Relaxed crystal structures

TaNb8 (I4/mmm), relaxed in r2SCAN:
{"group": "I4/mmm", "cell": {"a": 9.916, "c": 3.303}, "sites": [["Ta", "2a", 0, 0, 0], ["Nb", "8h", 0.3329, 0.3329, 0], ["Nb", "8i", 0.3324, 0, 0]]}

TiTa3B4 (Pmm2), relaxed in r2SCAN:
{"group": "Pmm2", "cell": {"a": 3.126, "b": 3.265, "c": 8.655}, "sites": [["Ti", "1a", 0, 0, 0], ["Ta", "1b", 0, 0.5, 0.4996], ["Ta", "1c", 0.5, 0, 0.2881], ["Ta", "1d", 0.5, 0.5, 0.7941], ["B", "1a", 0, 0, 0.7068], ["B", "1b", 0, 0.5, 0.2004], ["B", "1c", 0.5, 0, 0.5871], ["B", "1d", 0.5, 0.5, 0.0841]]}

ZrTa3B4 (Pmm2), relaxed in r2SCAN:
{"group": "Pmm2", "cell": {"a": 3.17, "b": 3.323, "c": 8.927}, "sites": [["Zr", "1a", 0, 0, 0], ["Ta", "1b", 0, 0.5, 0.5009], ["Ta", "1c", 0.5, 0, 0.2966], ["Ta", "1d", 0.5, 0.5, 0.7826], ["B", "1a", 0, 0, 0.7004], ["B", "1b", 0, 0.5, 0.213], ["B", "1c", 0.5, 0, 0.5843], ["B", "1d", 0.5, 0.5, 0.1043]]}

Ta5Mo4Co (P4/mmm), relaxed in r2SCAN:
{"group": "P4/mmm", "cell": {"a": 3.203, "c": 15.828}, "sites": [["Ta", "1a", 0, 0, 0], ["Ta", "2g", 0, 0, 0.2044], ["Ta", "2g", 0, 0, 0.405], ["Mo", "2h", 0.5, 0.5, 0.1017], ["Mo", "2h", 0.5, 0.5, 0.3063], ["Co", "1d", 0.5, 0.5, 0.5]]}

HfTaSe (P4/nmm), relaxed in r2SCAN:
{"group": "P4/nmm", "origin": 2, "cell": {"a": 3.493, "c": 10.113}, "sites": [["Hf", "2c", 0.25, 0.25, 0.2446], ["Ta", "2c", 0.25, 0.25, 0.9286], ["Se", "2c", 0.25, 0.25, 0.6466]]}

Ta2Se (P4/nmm), relaxed in r2SCAN:
{"group": "P4/nmm", "origin": 2, "cell": {"a": 3.374, "c": 10.286}, "sites": [["Ta", "2c", 0.25, 0.25, 0.2327], ["Ta", "2c", 0.25, 0.25, 0.9257], ["Se", "2c", 0.25, 0.25, 0.6488]]}

Ta7Ni6 (R-3m), relaxed in r2SCAN:
{"group": "R-3m", "cell": {"a": 4.895, "c": 26.783}, "sites": [["Ta", "3a", 0, 0, 0], ["Ta", "6c", 0, 0, 0.1641], ["Ta", "6c", 0, 0, 0.3452], ["Ta", "6c", 0, 0, 0.4507], ["Ni", "18h", 0.1635, 0.8365, 0.7449]]}
